Relaxed point defects in AgInS2 (P-4m2)

Each is one defect in a periodic cell, named by the atoms that it adds and removes. Nearby atoms may have rearranged, and its site needn't be the most stable one. Unless it was free, the lattice is the bulk crystal's, which may come from another functional.

One Ag vacancy (Ag15In16S32), relaxed in r2SCAN+rVV10:
63
Lattice="0 0 12.0935 -7.9981 -7.9981 -6.0468 7.9981 -7.9981 6.0468" pbc="T T T"
S -5.993 -7.998 -1.564
Ag -4.003 -7.998 0
Ag 0 -7.998 0.012
Ag -4.003 -4.003 0
Ag 0 -12.11 0.073
Ag 0 -3.886 0.073
S 0 -14.181 1.472
S 0 -10.018 1.549
S 0 -5.978 1.549
S 0 -1.815 1.472
S -4.021 -9.993 1.576
S -4.021 -6.003 1.576
In -1.942 -14.014 2.969
In 1.942 -14.014 2.969
In -2.005 -10.003 3.023
In 2.005 -10.003 3.023
In -2.005 -5.993 3.023
In 2.005 -5.993 3.023
In -1.942 -1.983 2.969
In 1.942 -1.983 2.969
In -6.015 -9.941 3.078
In -6.015 -6.056 3.078
S -1.995 -12.019 4.471
S 1.995 -12.019 4.471
S -2.02 -7.998 4.498
S 2.02 -7.998 4.498
S -1.995 -3.977 4.471
S 1.995 -3.977 4.471
S -6.183 -7.998 4.575
Ag 0 -12.001 6.047
Ag -4.112 -7.998 5.973
Ag 0 -7.998 6.035
Ag 4.112 -7.998 5.973
Ag -3.995 -3.995 6.047
Ag 0 -3.996 6.047
Ag 3.995 -3.995 6.047
Ag 0 0 6.047
S 0 -13.991 7.611
S -4.004 -9.984 7.591
S 0 -9.995 7.603
S 4.004 -9.984 7.591
S -4.004 -6.012 7.591
S 0 -6.001 7.603
S 4.004 -6.012 7.591
S 0 -2.005 7.611
In -2.013 -10.011 9.07
In 2.013 -10.011 9.07
In -2.013 -5.985 9.07
In 2.013 -5.985 9.07
S -1.986 -12.002 10.55
S 1.986 -12.002 10.55
S -1.997 -7.998 10.537
S 1.997 -7.998 10.537
S 5.993 -7.998 10.529
S -1.986 -3.995 10.55
S 1.986 -3.995 10.55
Ag 4.003 -7.998 12.094
Ag 4.003 -4.003 12.094
S 4.021 -9.993 13.669
S 4.021 -6.003 13.669
In 6.015 -9.941 15.172
In 6.015 -6.056 15.172
S 6.183 -7.998 16.668
